Relaxed surfaces of Ti6Co7Al16 (Fm-3m)

Miller indices refer to the conventional cell with roughly a = 11.7 Å. A slab's termination, or an adsorbate's site, needn't be the most stable one. Unless it was free, the lattice is the bulk crystal's, which may come from another functional.

A (210) slab (64 Al, 28 Co and 24 Ti atoms, net moment 18.2 μB), relaxed in r2SCAN with the first 50 atoms held:
116
Lattice="11.6864 0 0 -5.8432 13.0658 0 0 0 26.1663" pbc="T T F"
Al 3.951 5.152 10.977
Al 7.736 5.152 10.977
Al -1.386 11.073 11.07
Al 1.386 11.073 11.07
Al -1.386 4.473 11.203
Al 1.386 4.473 11.203
Ti 5.843 9.456 11.202
Al -3.951 11.299 11.749
Al 3.951 11.299 11.749
Co 0 2.613 11.823
Ti 3.616 2.613 11.823
Ti 8.071 2.613 11.823
Co -2.922 9.146 11.823
Co 2.922 9.146 11.823
Al -1.893 6.993 11.897
Al 1.893 6.993 11.897
Al 1.386 0.753 12.443
Al 10.3 0.753 12.443
Ti 0 8.836 12.444
Al 4.457 7.219 12.576
Al 7.23 7.219 12.576
Al 3.951 0.074 12.67
Al 7.736 0.074 12.67
Ti 5.843 4.605 12.819
Co 2.922 5.226 13.13
Co 8.765 5.226 13.13
Co 0 11.759 13.13
Co 5.843 11.759 13.13
Ti 0 5.847 13.44
Al -1.893 10.379 13.59
Al 1.893 10.379 13.59
Al -1.386 3.233 13.683
Al 1.386 3.233 13.683
Ti 5.843 1.617 13.816
Al 4.457 9.7 13.816
Al 7.23 9.7 13.816
Co 2.922 1.307 14.436
Co 8.765 1.307 14.436
Al 3.951 3.46 14.363
Al 7.736 3.46 14.363
Ti -2.227 7.839 14.436
Ti 2.227 7.839 14.436
Co 5.843 7.839 14.436
Al -3.951 12.219 14.51
Al 3.951 12.219 14.51
Ti 0 0.996 15.057
Al 4.457 5.979 15.056
Al 7.23 5.979 15.056
Al -1.386 12.446 15.189
Al 1.386 12.446 15.189
Al -1.554 9.756 7.403
Al 1.554 9.756 7.403
Ti 0 7.51 7.816
Co -3.17 8.042 7.962
Co 3.17 8.042 7.962
Ti 5.843 8.25 8.339
Co 5.843 0.791 8.363
Al 4.494 5.748 8.454
Al 7.192 5.748 8.454
Al -1.749 12.229 8.632
Al 1.749 12.229 8.632
Ti 0 4.194 8.905
Al -1.954 6.08 8.946
Al 1.954 6.08 8.946
Al 3.841 1.786 9.124
Al 7.846 1.786 9.124
Co 0 10.577 9.116
Co 2.823 3.891 9.311
Co 8.863 3.891 9.311
Ti -3.636 10.34 9.317
Ti 3.636 10.34 9.317
Al 1.387 1.932 9.896
Al 10.3 1.932 9.896
Al -1.398 8.636 9.884
Al 1.398 8.636 9.884
Ti 5.843 3.497 9.981
Al 3.948 7.822 10.126
Al 7.738 7.822 10.126
Ti 5.843 12.458 10.312
Co 0 6.563 10.389
Co -3.068 13.035 10.443
Co 3.068 13.035 10.443
Ti 5.843 0.503 10.65
Co 5.843 6.514 10.569
Al -1.935 5.236 15.385
Al 1.935 5.236 15.385
Ti 0 9.974 15.488
Co 0 3.887 15.595
Co 5.843 3.971 15.839
Co -2.904 10.494 15.79
Co 2.904 10.494 15.79
Ti 0 7.025 15.923
Ti 5.843 11.031 16.021
Al 4.387 8.574 16.211
Al 7.299 8.574 16.211
Al 1.911 2.638 16.323
Al 9.776 2.638 16.323
Al 4.485 1.883 16.459
Al 7.201 1.883 16.459
Ti -3.5 13.052 16.913
Ti 3.5 13.052 16.913
Co 3.023 6.655 16.956
Co 8.663 6.655 16.956
Co 0 13.043 17.017
Al -1.792 8.705 17.135
Al 1.792 8.705 17.135
Al 3.938 4.464 17.192
Al 7.749 4.464 17.192
Ti 5.843 6.572 17.352
Al -1.447 11.321 17.663
Al 1.447 11.321 17.663
Al -3.99 10.543 18.067
Al 3.99 10.543 18.067
Co 5.843 8.959 18.155
Al 3.84 7.905 18.762
Al 7.847 7.905 18.762

A (211) slab (80 Al, 35 Co and 30 Ti atoms, net moment 21.3 μB), relaxed in r2SCAN with the first 50 atoms held:
145
Lattice="8.2635 0 0 0 20.2414 0 0 0 26.7488" pbc="T T F"
Ti 2.557 8.835 11.333
Ti 5.707 8.835 11.333
Al 2.677 15.775 11.402
Al 5.587 15.775 11.402
Al 0 2.281 11.537
Ti 0 15.582 11.676
Al 0 7.548 12.121
Co 0 0 12.242
Co 4.132 0 12.242
Al 4.132 2.401 12.242
Al 4.132 6.842 12.242
Co 0 10.121 12.242
Al 4.132 13.399 12.242
Al 4.132 17.84 12.242
Al 0 12.694 12.364
Ti 0 4.66 12.809
Al 0 17.961 12.948
Al 2.677 4.466 13.082
Al 5.587 4.466 13.082
Ti 2.557 11.407 13.152
Ti 5.707 11.407 13.152
Co 2.066 6.747 13.435
Co 6.198 6.747 13.435
Co 2.066 16.868 13.435
Co 6.198 16.868 13.435
Al 2.171 19.441 13.374
Al 6.092 19.441 13.374
Al 1.961 14.295 13.496
Al 6.303 14.295 13.496
Ti 1.575 2.088 13.718
Ti 6.688 2.088 13.718
Al 1.455 9.028 13.788
Al 6.808 9.028 13.788
Al 4.132 15.775 13.923
Ti 4.132 8.835 14.061
Al 4.132 0.8 14.506
Al 0 0.095 14.628
Co 4.132 3.374 14.628
Al 0 6.652 14.628
Al 0 11.093 14.628
Co 0 13.494 14.628
Co 4.132 13.494 14.628
Al 0 15.896 14.628
Al 4.132 5.947 14.749
Ti 4.132 18.154 15.195
Al 4.132 11.213 15.333
Ti 1.575 4.66 15.537
Ti 6.688 4.66 15.537
Al 1.455 17.961 15.468
Al 6.808 17.961 15.468
Al 4.132 0.013 7.543
Al 0 0.61 7.453
Co 0 3.5 7.493
Al 0 5.877 7.601
Al 0 11.196 8.152
Al 2.745 17.942 8.154
Al 5.518 17.942 8.154
Ti 0 18.033 8.384
Ti 2.407 4.873 8.613
Ti 5.857 4.873 8.613
Al 1.954 7.582 8.728
Al 6.31 7.582 8.728
Al 2.303 12.573 8.691
Al 5.96 12.573 8.691
Co 2.074 20.166 8.703
Co 6.189 20.166 8.703
Al 1.55 2.254 8.815
Al 6.714 2.254 8.815
Co 2.076 10.082 8.828
Co 6.188 10.082 8.828
Al 4.132 8.938 9.051
Ti 1.635 15.612 9.067
Ti 6.629 15.612 9.067
Ti 4.132 1.897 9.543
Co 4.132 6.552 9.599
Al 4.132 14.277 9.697
Co 4.132 16.762 9.744
Al 0 13.56 9.772
Al 0 4.278 9.887
Co 0 6.68 9.858
Al 0 9.106 9.868
Al 0 20.164 9.912
Al 4.132 19.331 10.01
Al 4.132 4.433 10.601
Ti 4.132 11.257 10.551
Al 1.426 11.223 10.744
Al 6.837 11.223 10.744
Ti 1.591 18.129 10.719
Ti 6.672 18.129 10.719
Co 2.075 3.357 10.965
Co 6.188 3.357 10.965
Al 2.151 0.792 11.123
Al 6.112 0.792 11.123
Al 1.936 5.975 11.058
Al 6.327 5.975 11.058
Co 2.064 13.496 11.059
Co 6.199 13.496 11.059
Al 1.981 12.673 15.736
Al 6.283 12.673 15.736
Co 2.06 0.01 15.838
Co 6.203 0.01 15.838
Al 2.213 7.508 15.806
Al 6.051 7.508 15.806
Co 2.06 10.103 15.949
Co 6.204 10.103 15.949
Al 0 9.018 16.11
Ti 2.474 15.511 16.121
Ti 5.789 15.511 16.121
Al 2.707 2.286 16.178
Al 5.557 2.286 16.178
Ti 0 2.169 16.364
Al 0 14.382 16.84
Al 4.132 4.397 17.044
Al 4.132 9.199 17.046
Co 0 16.895 17.015
Al 4.132 20.209 16.965
Co 4.132 6.833 17.066
Al 4.132 13.503 17.12
Al 0 19.492 17.113
Co 0 6.929 17.188
Ti 0 11.475 17.406
Al 0 4.621 17.874
Ti 2.481 18.301 17.915
Ti 5.783 18.301 17.915
Co 1.957 13.622 18.03
Co 6.306 13.622 18.03
Co 2.019 3.406 18.106
Co 6.245 3.406 18.106
Al 2.179 5.95 18.104
Al 6.085 5.95 18.104
Ti 1.547 8.766 18.13
Ti 6.717 8.766 18.13
Al 2.695 11.326 18.058
Al 5.569 11.326 18.058
Al 1.957 0.851 18.309
Al 6.306 0.851 18.309
Ti 4.132 15.987 18.291
Al 1.438 15.836 18.733
Al 6.825 15.836 18.733
Al 4.132 2.352 18.775
Al 0 2.456 19.218
Co 4.132 19.864 19.243
Al 0 13.562 19.33
Al 0 17.928 19.33
Co 0 0.01 19.372
